Relaxed surfaces of NiS3O9 (Cc)

Miller indices refer to the conventional cell with roughly a = 14.1 Å, b = 7.2 Å, c = 9.5 Å, beta = 127.8°. A slab's termination, or an adsorbate's site, needn't be the most stable one. Unless it was free, the lattice is the bulk crystal's, which may come from another functional.

A (20-1) slab (4 Ni, 36 O and 12 S atoms), relaxed in r2SCAN+U with the first 22 atoms held:
52
Lattice="7.1401 0 0 -3.57 7.6108 0 0 0 27.7803" pbc="T T F"
S 3.327 1.916 11.301
O 6.429 0.846 11.798
S 3.803 7.09 11.777
O 2.856 6.095 12.242
Ni 1.78 4.399 12.251
O 0.877 2.589 12.409
O 5.605 2.998 12.412
O -2.211 7.322 12.62
S -0.464 2.126 12.768
O 0.453 5.235 13.643
O 3.051 3.691 13.683
O -0.47 1.628 14.138
O 4.182 0 14.183
S 0.243 6.277 14.627
S 3.337 3.84 15.103
O 4.281 5.207 15.124
Ni 5.36 1.15 15.578
O 4.284 2.845 15.569
O 2.693 6.95 15.735
O -2.034 7.359 15.739
O 2.211 4.072 15.947
S 4.034 6.487 16.094
O 2.835 5.453 6.206
O -0.289 2.439 7.121
S 3.573 5.644 7.412
O -2.904 6.955 7.505
S -0.05 2.652 8.504
O 0.831 4.146 8.491
Ni 1.793 0.011 9.029
O -0.756 5.92 8.976
O 1.649 6.298 9.044
O 1.022 1.813 9.085
O -1.149 2.861 9.395
S 0.565 5.413 9.383
O 3.26 0.894 10.275
O -3.049 6.91 10.367
O 0.529 4.997 10.792
O 2.975 3.257 10.873
O -0.392 2.135 16.92
O 4.121 0.4 16.989
O 4.051 5.963 17.466
S 0.38 3.113 17.65
O -0.156 4.467 17.65
S 3.96 0.561 18.439
O 3.325 2.034 18.528
Ni -1.586 5.549 18.628
O -0.704 7.273 18.893
O 5.148 0.5 19.216
O 4.946 3.807 19.272
O 2.538 4.096 19.473
S 3.639 3.22 19.724
O 3.758 2.526 20.954

A (20-1) slab (4 Ni, 36 O and 12 S atoms), relaxed in r2SCAN+U with the first 24 atoms held:
52
Lattice="7.1401 0 0 -3.57 7.6108 0 0 0 28.2297" pbc="T T F"
S 3.327 1.916 11.261
S 3.803 7.09 11.736
O 6.429 0.846 11.758
Ni 1.78 4.399 12.211
O 2.856 6.095 12.202
O 0.877 2.589 12.368
O 5.605 2.998 12.372
O -2.211 7.322 12.58
S -0.464 2.126 12.727
O 3.051 3.691 13.643
O 0.453 5.235 13.602
O 4.182 0 14.142
O -0.47 1.628 14.097
S 0.243 6.277 14.587
S 3.337 3.84 15.063
O 4.281 5.207 15.084
Ni 5.36 1.15 15.537
O 4.284 2.845 15.528
O 2.693 6.95 15.695
O -2.034 7.359 15.698
O 2.211 4.072 15.906
S 4.034 6.487 16.054
O -0.453 1.986 16.929
O 4.089 0.441 16.969
O -0.527 2.633 7.082
S 0.034 2.567 8.383
O 1.208 1.645 8.458
O 0.897 4.055 8.516
O -0.789 5.806 8.927
O 1.607 6.26 9.058
Ni -1.671 7.553 9.066
S 0.559 5.347 9.366
O -0.814 2.506 9.531
O 3.239 0.85 10.28
O -3.045 6.938 10.319
O 2.941 3.232 10.796
O 0.478 4.939 10.783
O 4.031 5.966 17.424
S 0.267 3.044 17.61
O -0.358 4.355 17.603
S 3.962 0.508 18.419
O 3.247 1.927 18.61
Ni -1.755 5.517 18.766
O -0.577 7.125 18.9
O 5.198 0.505 19.146
O 4.85 3.694 19.317
O 2.445 3.942 19.633
S 3.578 3.088 19.808
O 0.662 1.211 20.077
O -2.914 6.358 20.255
S 0.145 0.039 20.708
O 3.751 2.367 21.024

A (001) slab (4 Ni, 36 O and 12 S atoms), relaxed in r2SCAN+U with the first 27 atoms held:
52
Lattice="7.1401 0 0 -3.57 6.7449 0 0 0 30.1689" pbc="T T F"
O -2.034 5.391 11.248
O 2.693 5.32 11.65
O 2.856 1.734 11.919
S 0.243 4.117 12.132
S 4.034 5.598 12.167
O 0.47 0.122 12.884
O 0.453 2.974 12.997
O 4.281 4.431 13.269
Ni 1.78 1.464 13.593
O 3.051 2.759 14.527
O 2.211 5.055 14.524
O -0.612 6.643 14.497
S 3.337 4.184 14.614
O 5.605 1.392 15.001
O 0.877 1.321 15.404
O 4.284 4.48 15.672
S 3.327 0.117 15.885
S -0.464 1.599 15.92
O -0.47 2.868 16.637
O -0.453 5.72 16.751
O 6.429 0.431 17.023
Ni -1.78 4.21 17.346
O 1.359 1.055 18.278
O 4.182 2.644 18.25
O 4.089 5.505 18.281
S 0.233 0.185 18.367
O 1.536 4.137 18.754
O 5.504 0.004 6.673
S 6.199 0.841 7.601
O 1.659 2.697 7.608
O 4.121 2.572 7.7
S 2.874 2.9 8.327
O 6.288 0.312 8.97
O 2.95 4.198 9.032
O 2.678 1.752 9.549
Ni 1.774 5.518 9.882
O 3.972 0.025 10.626
O 4.84 2.318 10.65
O 0.617 3.917 10.747
S 3.698 1.471 10.754
O -0.862 4.357 19.14
O 6.43 0.495 19.427
S 3.694 2.748 19.615
S 0.473 4.271 19.706
O 3.767 1.487 20.347
O 0.472 2.952 20.608
O 0.675 5.355 20.698
Ni 5.229 0.228 20.906
O -1.755 3.577 21.62
O 6.337 1.371 21.997
S -0.577 2.838 21.983
O 0.22 3.281 23.067

A (31-2) slab (6 Ni, 54 O and 18 S atoms), relaxed in r2SCAN+U with the first 28 atoms held:
78
Lattice="8.4065 0 0 -3.5421 12.1513 0 0 0 24.3964" pbc="T T F"
O 0.759 3.018 10.328
Ni 4.579 6.77 10.529
O 0.227 10.565 10.747
O 3.312 1.29 11.111
O 5.761 5.276 11.262
O 4.91 3.016 11.506
O 5.835 8.012 11.529
O 1.176 5.457 11.978
S -0.03 9.951 12.043
S 3.647 2.217 12.142
O 0.239 8.553 12.136
O 3.259 6.717 12.157
O -1.668 10.169 12.211
Ni 0.635 3.392 12.294
S 5.747 4.228 12.273
O 2.657 3.265 12.399
O 7.05 3.61 12.425
O 6.631 0.308 12.584
O 0.442 1.328 12.606
S 5.685 8.996 12.602
O 4.44 9.692 12.633
S 2.227 5.967 12.843
S 7.995 0.259 13.083
O 0.469 10.767 13.133
O 4.1 1.639 13.401
O 5.059 4.538 13.484
O -2.274 8.428 13.867
Ni 5.089 0.029 14.068
O 3.325 4.812 7.029
O -3.241 11.708 7.348
Ni 7.927 1.25 7.511
O 2.744 7.84 7.501
O 4.494 9.454 7.806
O 6.07 1.259 8.01
O 0.528 2.724 7.953
O -1.687 10.149 8.285
S 3.221 4.445 8.397
S -3.045 10.664 8.4
O 0.53 12.112 8.416
S 3.104 8.801 8.476
O 2.205 9.968 8.586
O 3.398 3.059 8.741
O 1.518 4.765 8.749
Ni 0.222 10.076 8.872
S 5.013 0.915 8.993
S 0.435 3.708 9.088
O -0.805 4.43 9.067
O 6.223 7.09 9.106
O 0.048 8.051 9.13
O 3.769 5.38 9.36
S -0.862 7.058 9.702
O 4.897 11.051 9.685
O 3.509 8.337 9.791
O 0.712 3.641 14.285
O 0.323 6.862 14.76
O 2.796 10.801 14.813
O 6.527 1.369 14.941
O 1.88 8.625 15.12
O 1.251 1.464 15.186
O 3.732 6.174 15.448
S 0.973 2.883 15.517
O 3.689 0.067 15.614
O -1.964 10.981 15.719
S 0.649 7.755 15.843
Ni -2.354 8.952 15.772
S 2.747 9.783 15.871
O 4.077 9.183 16.04
O -0.402 8.776 16.083
O -0.463 2.906 16.261
S -1.138 12.053 16.271
S 6.866 1.643 16.37
O 1.882 3.499 16.414
S 4.767 5.985 16.412
O 5.778 7.038 16.509
O 7.572 0.563 16.989
O 1.18 7.205 17.046
O 5.788 2.255 17.076
O 2.087 10.143 17.074

A (31-2) slab (6 Ni, 54 O and 18 S atoms), relaxed in r2SCAN+U with the first 28 atoms held:
78
Lattice="8.4065 0 0 -3.5421 12.1513 0 0 0 24.3964" pbc="T T F"
O 0.759 3.018 10.328
Ni 4.579 6.77 10.529
O 0.227 10.565 10.747
O 3.312 1.29 11.111
O 5.761 5.276 11.262
O 4.91 3.016 11.506
O 5.835 8.012 11.529
O 1.176 5.457 11.978
S -0.03 9.951 12.043
S 3.647 2.217 12.142
O 0.239 8.553 12.136
O 3.259 6.717 12.157
O -1.668 10.169 12.211
Ni 0.635 3.392 12.294
S 5.747 4.228 12.273
O 2.657 3.265 12.399
O 7.05 3.61 12.425
O 6.631 0.308 12.584
O 0.442 1.328 12.606
S 5.685 8.996 12.602
O 4.44 9.692 12.633
S 2.227 5.967 12.843
S 7.995 0.259 13.083
O 0.469 10.767 13.133
O 4.1 1.639 13.401
O 5.059 4.538 13.484
O -2.274 8.428 13.867
Ni 5.089 0.029 14.068
O 3.452 4.977 7.185
O -3.232 11.689 7.327
Ni 7.869 1.206 7.48
O 2.691 7.847 7.509
O 4.451 9.453 7.792
O 6.015 1.211 7.946
O 0.509 2.64 7.968
O -1.72 10.105 8.294
S -3.068 10.651 8.388
O 0.471 12.085 8.397
S 3.203 4.462 8.484
S 3.075 8.8 8.481
O 2.179 9.969 8.613
O 3.367 3.05 8.702
O 1.467 4.724 8.664
Ni 0.191 10.063 8.874
S 4.976 0.88 8.957
O -0.842 4.362 9.039
S 0.409 3.659 9.068
O 6.198 7.055 9.099
O 0.019 8.031 9.131
O 3.62 5.288 9.608
S -0.881 7.021 9.684
O 4.868 11.052 9.667
O 3.503 8.328 9.786
O 0.711 3.643 14.288
O 0.312 6.858 14.793
O 2.794 10.798 14.817
O 6.515 1.37 14.949
O 1.871 8.624 15.134
O 1.24 1.465 15.193
S 0.966 2.885 15.52
O 3.721 6.169 15.461
O 3.682 0.063 15.613
O -1.975 10.983 15.724
Ni -2.36 8.955 15.771
S 0.642 7.764 15.862
S 2.744 9.785 15.878
O 4.072 9.18 16.046
O -0.408 8.789 16.093
O -0.476 2.912 16.259
S -1.143 12.054 16.274
S 6.855 1.651 16.374
O 1.871 3.498 16.422
S 4.787 5.967 16.388
O 5.786 7.032 16.489
O 7.56 0.573 16.999
O 5.777 2.265 17.081
O 1.168 7.224 17.073
O 2.087 10.149 17.081
